Relaxed point defects in GaAl7O12 (R-3)

Each is one defect in a periodic cell, named by the atoms that it adds and removes. Nearby atoms may have rearranged, and its site needn't be the most stable one. Unless it was free, the lattice is the bulk crystal's, which may come from another functional.

One interstitial Fe atom (Al28FeGa4O48, charge -1, atomic moments summing to 3 μB), loosely relaxed in r2SCAN:
81
Lattice="-4.7878 -8.2928 0 -9.5756 0 0 0 -5.5285 -8.7039" pbc="T T T"
Fe -4.799 -13.806 -8.697
Al -11.916 -12.421 -8.454
Al -7.228 -12.371 -8.456
Al -9.615 -8.337 -8.455
Al -4.799 -8.279 -8.475
O -13.512 -12.061 -7.661
O -8.507 -7.135 -7.658
O -1.953 -5.638 -7.664
O -8.885 -12.332 -7.639
O -11.055 -11.005 -7.638
O -6.274 -11.038 -7.551
O -8.819 -9.79 -7.639
O -4.072 -9.701 -7.605
O -11.247 -8.176 -7.55
O -6.395 -8.195 -7.604
O -3.929 -6.937 -7.604
O -6.449 -5.621 -7.549
Al -12 -9.662 -6.778
Al -7.183 -9.645 -6.779
Al -4.788 -5.53 -6.778
Ga -9.582 -5.518 -6.563
Al -4.791 -11.024 -6.303
Al -7.176 -6.915 -6.302
Al -2.427 -6.901 -6.304
Ga -9.585 -11.044 -6.226
O -12.699 -10.935 -5.453
O -5.729 -9.656 -5.45
O -7.934 -8.404 -5.453
O -3.141 -8.399 -5.451
O -3.336 -5.501 -5.454
O -7.871 -10.934 -5.402
O -10.539 -9.614 -5.401
O -5.525 -6.787 -5.45
O -5.56 -4.292 -5.401
O -10.395 -6.8 -5.321
O -8.07 -5.572 -5.321
O -0.718 -4.176 -5.32
Al -4.798 -8.28 -4.691
Al -9.576 -8.268 -4.566
Al -7.206 -4.129 -4.566
Al -2.4 -4.147 -4.566
Al -7.178 -9.665 -4.127
Al -11.985 -9.647 -4.127
Al -4.809 -5.526 -4.127
Al -9.587 -5.514 -4.001
O -13.667 -9.619 -3.371
O -6.314 -8.222 -3.371
O -3.991 -6.994 -3.371
O -8.826 -9.501 -3.292
O -3.846 -4.181 -3.292
O -6.514 -2.86 -3.291
O -11.049 -8.294 -3.238
O -8.859 -7.007 -3.243
O -11.245 -5.395 -3.242
O -6.45 -5.389 -3.24
O -8.656 -4.138 -3.242
O -1.687 -2.859 -3.239
Ga -4.799 -2.75 -2.469
Al -11.959 -6.893 -2.389
Al -7.208 -6.879 -2.39
Al -9.595 -2.773 -2.39
Ga -4.8 -8.281 -2.129
Al -9.598 -8.263 -1.914
Al -7.202 -4.149 -1.914
Al -2.387 -4.132 -1.914
O -7.936 -8.173 -1.144
O -10.458 -6.856 -1.088
O -7.99 -5.599 -1.088
O -3.138 -5.618 -1.143
O -10.314 -4.092 -1.088
O -5.567 -4.004 -1.054
O -8.112 -2.756 -1.142
O -3.331 -2.788 -1.055
O -5.501 -1.462 -1.054
O -12.434 -8.155 -1.029
O -5.878 -6.659 -1.034
O -0.874 -1.731 -1.033
Al -9.587 -5.515 -0.218
Al -4.771 -5.456 -0.238
Al -7.157 -1.422 -0.236
Al -2.47 -1.372 -0.239

One interstitial Fe atom (Al28FeGa4O48, charge +1, atomic moments summing to 2.9 μB), loosely relaxed in r2SCAN:
81
Lattice="-4.7878 -8.2928 0 -9.5756 0 0 0 -5.5285 -8.7039" pbc="T T T"
Fe -4.799 -13.807 -8.696
Al -11.915 -12.407 -8.459
Al -7.247 -12.376 -8.467
Al -9.602 -8.344 -8.455
Al -4.795 -8.28 -8.468
O -8.882 -12.34 -7.646
O -13.575 -12.214 -7.613
O -6.259 -11.056 -7.593
O -11.065 -11.007 -7.643
O -8.817 -9.784 -7.643
O -4.07 -9.751 -7.612
O -11.241 -8.15 -7.587
O -6.432 -8.174 -7.607
O -8.604 -7.019 -7.595
O -3.885 -6.912 -7.609
O -6.474 -5.628 -7.587
O -1.787 -5.606 -7.617
Al -11.988 -9.656 -6.778
Al -7.184 -9.661 -6.78
Al -4.8 -5.522 -6.779
Ga -9.575 -5.534 -6.501
Al -4.795 -11.017 -6.278
Al -7.162 -6.922 -6.271
Al -2.436 -6.91 -6.275
Ga -9.584 -11.044 -6.217
O -12.705 -10.939 -5.453
O -5.732 -9.654 -5.46
O -7.934 -8.402 -5.451
O -3.145 -8.405 -5.46
O -5.515 -6.787 -5.458
O -3.331 -5.504 -5.456
O -7.864 -10.935 -5.411
O -10.543 -9.611 -5.411
O -5.562 -4.297 -5.412
O -10.385 -6.802 -5.342
O -8.074 -5.566 -5.34
O -0.721 -4.193 -5.346
Al -4.798 -8.284 -4.71
Al -9.576 -8.275 -4.567
Al -7.203 -4.124 -4.566
Al -2.404 -4.147 -4.569
Al -7.183 -9.669 -4.126
Al -11.982 -9.646 -4.124
Al -4.81 -5.518 -4.126
Al -9.587 -5.51 -3.981
O -6.311 -8.228 -3.353
O -4.001 -6.992 -3.35
O -13.665 -9.601 -3.346
O -8.824 -9.496 -3.281
O -3.841 -4.184 -3.281
O -6.52 -2.858 -3.281
O -11.054 -8.29 -3.236
O -8.871 -7.007 -3.235
O -11.241 -5.389 -3.233
O -6.452 -5.392 -3.242
O -8.653 -4.14 -3.232
O -1.68 -2.855 -3.239
Ga -4.799 -2.75 -2.477
Al -11.95 -6.884 -2.418
Al -7.224 -6.872 -2.422
Al -9.59 -2.776 -2.415
Ga -4.811 -8.26 -2.19
Al -9.586 -8.272 -1.913
Al -7.202 -4.133 -1.913
Al -2.397 -4.138 -1.914
O -12.601 -8.188 -1.077
O -7.911 -8.166 -1.105
O -10.501 -6.883 -1.083
O -5.781 -6.776 -1.099
O -7.953 -5.62 -1.085
O -3.145 -5.644 -1.105
O -10.315 -4.043 -1.081
O -5.568 -4.01 -1.051
O -8.126 -2.738 -1.1
O -0.81 -1.577 -1.08
O -3.32 -2.787 -1.049
O -5.504 -1.454 -1.047
Al -9.59 -5.514 -0.225
Al -4.784 -5.45 -0.237
Al -7.139 -1.418 -0.225
Al -2.471 -1.387 -0.234

One interstitial Fe atom (Al28FeGa4O48, charge +3, atomic moments summing to 1 μB), loosely relaxed in r2SCAN:
81
Lattice="-4.7878 -8.2928 0 -9.5756 0 0 0 -5.5285 -8.7039" pbc="T T T"
Al -11.938 -12.428 -8.468
Al -7.206 -12.419 -8.467
Al -9.577 -8.327 -8.466
O -8.844 -12.337 -7.646
O -13.602 -12.249 -7.64
O -11.048 -11.053 -7.645
O -6.229 -11.05 -7.589
O -8.829 -9.784 -7.644
O -4.046 -9.672 -7.603
O -11.253 -8.166 -7.59
O -6.347 -8.245 -7.6
O -8.59 -6.974 -7.64
O -3.955 -6.955 -7.608
O -6.452 -5.669 -7.59
O -1.737 -5.656 -7.642
Al -11.896 -9.702 -6.788
Al -7.237 -9.726 -6.782
Ga -9.574 -5.529 -6.833
Al -4.798 -5.457 -6.792
Fe -4.786 -8.295 -6.528
Al -4.774 -11.132 -6.265
Al -7.252 -6.887 -6.268
Al -2.335 -6.863 -6.274
Ga -9.574 -11.06 -6.224
O -12.695 -10.921 -5.467
O -7.895 -8.423 -5.467
O -3.225 -8.345 -5.457
O -5.526 -6.918 -5.454
O -3.343 -5.539 -5.468
O -7.836 -10.933 -5.415
O -10.558 -9.616 -5.417
O -5.616 -9.634 -5.449
O -10.318 -6.806 -5.413
O -8.099 -5.537 -5.412
O -5.545 -4.341 -5.417
O -0.729 -4.252 -5.411
Al -9.57 -8.262 -4.59
Al -7.21 -4.161 -4.589
Al -2.366 -4.17 -4.589
Al -4.791 -8.298 -4.236
Al -11.966 -9.694 -4.085
Al -7.194 -9.671 -4.087
Al -9.574 -5.53 -4.098
Al -4.771 -5.521 -4.087
O -8.836 -9.492 -3.313
O -11.069 -8.289 -3.273
O -8.851 -7.02 -3.265
O -11.227 -5.411 -3.264
O -6.437 -5.445 -3.273
O -8.644 -4.158 -3.264
O -3.799 -4.19 -3.311
O -6.511 -2.91 -3.312
O -1.641 -2.858 -3.272
O -13.6 -9.594 -3.231
O -6.295 -8.306 -3.23
O -4.041 -6.985 -3.234
Ga -4.786 -2.766 -2.636
Al -11.945 -6.89 -2.414
Al -7.212 -6.902 -2.413
Al -9.568 -2.798 -2.413
Al -9.58 -8.263 -1.94
Al -7.203 -4.171 -1.939
Al -2.36 -4.159 -1.939
Ga -4.787 -8.295 -1.717
O -7.931 -8.203 -1.08
O -10.503 -6.903 -1.089
O -7.921 -5.65 -1.089
O -3.136 -5.616 -1.08
O -5.531 -4.076 -1.118
O -10.297 -4.041 -1.087
O -8.079 -2.773 -1.079
O -3.277 -2.755 -1.123
O -5.548 -1.467 -1.122
O -12.637 -8.151 -1.041
O -5.773 -6.871 -1.042
O -0.736 -1.569 -1.04
Al -9.573 -5.531 -0.255
Al -4.801 -5.54 -0.266
Al -7.182 -1.367 -0.268
Al -2.379 -1.39 -0.266
Al -4.781 -2.763 -0.117
